Relaxed crystal structures

Ca2PtGa3 (Cm), relaxed in r2SCAN:
{"group": "Cm", "cell": {"a": 10.502, "b": 4.376, "c": 7.217, "beta": 131.93}, "sites": [["Ca", "2a", 0, 0, 0], ["Ca", "2a", 0.105, 0, 0.6039], ["Pt", "2a", 0.391, 0, 0.5897], ["Ga", "2a", 0.3839, 0, 0.2088], ["Ga", "2a", 0.7039, 0, 0.0068], ["Ga", "2a", 0.7248, 0, 0.4087]]}

Ca2IrSi3 (P6/mmm), relaxed in r2SCAN:
{"group": "P6/mmm", "cell": {"a": 8.131, "c": 4.323}, "sites": [["Ca", "1a", 0, 0, 0], ["Ca", "3f", 0.5, 0, 0], ["Ir", "2d", "1/3", "2/3", 0.5], ["Si", "6m", 0.1689, 0.3378, 0.5]]}

Ca2NiSi3 (P6/mmm), relaxed in r2SCAN:
{"group": "P6/mmm", "cell": {"a": 7.985, "c": 4.287}, "sites": [["Ca", "1a", 0, 0, 0], ["Ca", "3f", 0.5, 0, 0], ["Ni", "2d", "1/3", "2/3", 0.5], ["Si", "6m", 0.1714, 0.3428, 0.5]]}

Ca2PtSi3 (P6/mmm), relaxed in r2SCAN:
{"group": "P6/mmm", "cell": {"a": 8.18, "c": 4.263}, "sites": [["Ca", "1a", 0, 0, 0], ["Ca", "3f", 0.5, 0, 0], ["Pt", "2d", "1/3", "2/3", 0.5], ["Si", "6m", 0.1662, 0.3324, 0.5]]}

Ca2CuSi3 (P6/mmm), relaxed in r2SCAN:
{"group": "P6/mmm", "cell": {"a": 8.026, "c": 4.346}, "sites": [["Ca", "1a", 0, 0, 0], ["Ca", "3f", 0.5, 0, 0], ["Cu", "2d", "1/3", "2/3", 0.5], ["Si", "6m", 0.169, 0.338, 0.5]]}

Ca2PtSi3 (Fmmm), relaxed in r2SCAN:
{"group": "Fmmm", "cell": {"a": 8.154, "b": 8.663, "c": 14.113}, "sites": [["Ca", "8f", 0.25, 0.25, 0.25], ["Ca", "8h", 0, 0.2552, 0], ["Pt", "8i", 0, 0, 0.333], ["Si", "8i", 0, 0, 0.1665], ["Si", "16n", 0.2504, 0, 0.4163]]}

Ca2NiSi3 (Fmmm), relaxed in r2SCAN:
{"group": "Fmmm", "cell": {"a": 7.957, "b": 8.69, "c": 13.783}, "sites": [["Ca", "8f", 0.25, 0.25, 0.25], ["Ca", "8h", 0, 0.2502, 0], ["Ni", "8i", 0, 0, 0.3331], ["Si", "8i", 0, 0, 0.1718], ["Si", "16n", 0.2418, 0, 0.4139]]}

Ca2NiSi3 (Fddd), relaxed in r2SCAN:
{"group": "Fddd", "origin": 1, "cell": {"a": 7.947, "b": 13.779, "c": 17.415}, "sites": [["Ca", "16g", 0, 0, 0.1247], ["Ca", "16g", 0, 0, 0.3747], ["Ni", "16f", 0, 0.3336, 0], ["Si", "16f", 0, 0.1724, 0], ["Si", "32h", 0.2583, 0.0859, 0.0008]]}

Ca2NiSi3 (Fddd), relaxed in PBEsol:
{"group": "Fddd", "origin": 1, "cell": {"a": 7.924, "b": 13.741, "c": 17.086}, "sites": [["Ca", "16g", 0, 0, 0.1247], ["Ca", "16g", 0, 0, 0.3747], ["Ni", "16f", 0, 0.3336, 0], ["Si", "16f", 0, 0.1723, 0], ["Si", "32h", 0.258, 0.0858, 0.0009]]}

Ca2NiSi3 (Pmmn), relaxed in r2SCAN:
{"group": "Pmmn", "origin": 1, "cell": {"a": 3.945, "b": 4.246, "c": 13.585}, "sites": [["Ca", "2a", 0, 0, 0.8275], ["Ca", "2b", 0, 0.5, 0.4126], ["Ni", "2a", 0, 0, 0.0827], ["Si", "2a", 0, 0, 0.2494], ["Si", "2b", 0, 0.5, 0.6468], ["Si", "2b", 0, 0.5, 0]]}

Ca2NiSi3 (Pmmn), relaxed in PBEsol:
{"group": "Pmmn", "origin": 1, "cell": {"a": 3.925, "b": 4.187, "c": 13.526}, "sites": [["Ca", "2a", 0, 0, 0.8272], ["Ca", "2b", 0, 0.5, 0.4136], ["Ni", "2a", 0, 0, 0.0835], ["Si", "2a", 0, 0, 0.2498], ["Si", "2b", 0, 0.5, 0.6462], ["Si", "2b", 0, 0.5, 0.0009]]}

Ca2NiSi3 (C2221), relaxed in r2SCAN:
{"group": "C222_1", "cell": {"a": 5.8, "b": 13.885, "c": 5.767}, "sites": [["Ca", "4a", 0.755, 0, 0], ["Ca", "4b", 0, 0.2476, 0.25], ["Ni", "4b", 0, 0.8333, 0.25], ["Si", "4b", 0, 0.6706, 0.25], ["Si", "8c", 0.2509, 0.9134, 0.0126]]}
